Crystal record: BaCdB2O5 (C2)

This crystal was modelled from BaMgB2O5 (C2; itself a constructed crystal) by replacing Mg by Cd.

We optimised the atoms and lattice with plane-wave r2SCAN in our DFT code, keeping the symmetry. We then ran the hybrid HSE06 (our DFT code) on the result. For comparison we relaxed it with PBEsol (our DFT code) and the machine-learned potential SevenNet-0.

Computing times, on virtual CPUs of a shared AMD EPYC server
Method | k-points | One run
r2SCAN (our DFT code) | 5×5×7 | 68 s on 1 CPU
PBEsol (our DFT code) | 5×5×7 | 45 s on 1 CPU
r2SCAN+D3(BJ) (our DFT code) | 5×5×7 | 1.8 min on 1 CPU
SCAN+rVV10 (VASP) | 5×5×7 | not given
HSE06 (our DFT code) | 3×3×4 | 58 s on 1 CPU
sX-LDA (VASP) | 3×3×4 | not given
HSE06+BSE (VASP) | 5×5×7 | not given
SevenNet-0 | n/a | under 1 s on 1 CPU
One run is the wall time to compute the 9-atom cell from scratch, at fixed geometry with those k-points, plus any analysis of its bands, orbitals and charges, which differs between methods. The time of a method with +BSE in its name includes its semilocal bands and screening, but not the run whose gap it borrows.

data_BaCdB2O5
_symmetry_space_group_name_H-M 'C2'
_symmetry_Int_Tables_number 5
_cell_length_a 6.665
_cell_length_b 9.418
_cell_length_c 3.976
_cell_angle_alpha 90
_cell_angle_beta 93.65
_cell_angle_gamma 90
loop_
_atom_site_label
_atom_site_fract_x
_atom_site_fract_y
_atom_site_fract_z
B1 0.3267 0.1971 0.6253
O1 0 0.7607 0.5
O2 0.2857 0.7796 0.1764
O3 0.272 0.0617 0.5447
Cd1 0 0.397 0.5
Ba1 0 0.9979 0

Cd has 4 O at 2.16 to 2.19 Å.

Property | Method and value
Band gap (eV) | r2SCAN gives 3.38, HSE06 gives 4.54, PBEsol gives 2.87
Formation energy (eV/atom) | r2SCAN gives −2.514, PBEsol gives −2.355, SevenNet-0 gives −2.370
Volume per atom (Å³) | r2SCAN gives 13.84, PBEsol gives 13.68, SevenNet-0 gives 14.66
Mean static permittivity | r2SCAN gives 9.3, PBEsol gives 9.8
Bulk modulus (GPa) | PBEsol gives 48, SevenNet-0 gives 44
Harmonic-mean electron mass (m_e) | r2SCAN gives 0.547, PBEsol gives 0.535

In r2SCAN the gap is indirect; the valence edge is mainly O p. Excitons were added by the Bethe-Salpeter equation (HSE06+BSE, in VASP), on PBEsol bands moved rigidly to the gap of HSE06. In tests, such excitons' binding energies lay up to 35% above those of published calculations. The ions are held still. In a polar crystal their screening weakens the real binding, at times severalfold if it is well under 1 eV. The equation's k-mesh and limited bands can put its refractive index 5% off, or 10% near the absorption edge. HSE06's gap is often 1 to 3 eV too narrow in a wide-gap crystal, and about 1 eV in a thin film, which puts the excitons too low by as much, and an index up to 15% too high. In HSE06+BSE, the lowest direct exciton's binding energy is 0.80 eV, the lowest bright exciton's energy is 4.12 eV and the mean refractive index at 589 nm is 1.86. The binding energy counts from the smallest direct gap, and that exciton is bright.

At 0 K, r2SCAN finds no imaginary vibration at the zone centre, though PBEsol in the program VASP finds almost no stiffness against one strain.